Relaxed crystal structures

RhCu2Zn5 (I4/mmm), relaxed in r2SCAN+rVV10:
{"group": "I4/mmm", "cell": {"a": 3.777, "c": 14.334}, "sites": [["Rh", "2a", 0, 0, 0], ["Cu", "4e", 0, 0, 0.2467], ["Zn", "2b", 0, 0, 0.5], ["Zn", "8g", 0, 0.5, 0.13]]}

RhCu2Zn5 (P4/mmm), relaxed in r2SCAN+rVV10:
{"group": "P4/mmm", "cell": {"a": 3.694, "c": 7.511}, "sites": [["Rh", "1a", 0, 0, 0], ["Zn", "1c", 0.5, 0.5, 0], ["Cu", "1b", 0, 0, 0.5], ["Cu", "1d", 0.5, 0.5, 0.5], ["Zn", "4i", 0, 0.5, 0.2591]]}

LaCu4Zn2 (I4/mmm), relaxed in r2SCAN+rVV10:
{"group": "I4/mmm", "cell": {"a": 6.452, "c": 5.073}, "sites": [["La", "2a", 0, 0, 0], ["Cu", "8h", 0.3108, 0.3108, 0], ["Zn", "4d", 0, 0.5, 0.25]]}

La2Cu3Zn2 (Cmcm), relaxed in r2SCAN+rVV10:
{"group": "Cmcm", "cell": {"a": 4.192, "b": 18.139, "c": 7.175}, "sites": [["La", "4c", 0, 0.0656, 0.25], ["La", "4c", 0, 0.8489, 0.25], ["Cu", "4c", 0, 0.2295, 0.25], ["Cu", "8f", 0, 0.4418, 0.0749], ["Zn", "8f", 0, 0.3067, 0.5634]]}

SrCu4Zn8 (I4/mmm), relaxed in r2SCAN+rVV10:
{"group": "I4/mmm", "cell": {"a": 8.833, "c": 4.882}, "sites": [["Sr", "2a", 0, 0, 0], ["Cu", "8f", 0.25, 0.25, 0.25], ["Zn", "8i", 0.353, 0, 0], ["Zn", "8j", 0.2694, 0.5, 0]]}

Sr3Cu4Zn4 (Immm), relaxed in r2SCAN+rVV10:
{"group": "Immm", "cell": {"a": 4.326, "b": 4.301, "c": 24.814}, "sites": [["Sr", "2a", 0, 0, 0], ["Sr", "4j", 0.5, 0, 0.3507], ["Cu", "4i", 0, 0, 0.4505], ["Cu", "4j", 0.5, 0, 0.2006], ["Zn", "4i", 0, 0, 0.2493], ["Zn", "4j", 0.5, 0, 0.1004]]}

Sr3Cu4Zn4 (Immm), relaxed in r2SCAN+rVV10:
{"group": "Immm", "cell": {"a": 14.27, "b": 7.093, "c": 4.342}, "sites": [["Sr", "2d", 0.5, 0, 0.5], ["Sr", "4e", 0.1333, 0, 0], ["Zn", "8n", 0.3316, 0.1834, 0], ["Cu", "4f", 0.2154, 0.5, 0], ["Cu", "4h", 0, 0.1742, 0.5]]}

Ca2Cu3Zn2 (Cmcm), relaxed in r2SCAN+rVV10:
{"group": "Cmcm", "cell": {"a": 4.09, "b": 17.809, "c": 7.01}, "sites": [["Ca", "4c", 0, 0.0613, 0.25], ["Ca", "4c", 0, 0.8472, 0.25], ["Cu", "4c", 0, 0.2277, 0.25], ["Cu", "8f", 0, 0.4413, 0.0774], ["Zn", "8f", 0, 0.3078, 0.5592]]}

LaCu4Zn2 (Pnma), relaxed in r2SCAN+rVV10:
{"group": "Pnma", "cell": {"a": 8.168, "b": 5.109, "c": 10.285}, "sites": [["La", "4c", 0.2521, 0.25, 0.5597], ["Cu", "8d", 0.0663, 0.5057, 0.3112], ["Zn", "4c", 0.1468, 0.25, 0.8592], ["Cu", "4c", 0.3197, 0.25, 0.2508], ["Zn", "4c", 0.0623, 0.25, 0.1061], ["Cu", "4c", 0.4049, 0.25, 0.0161]]}
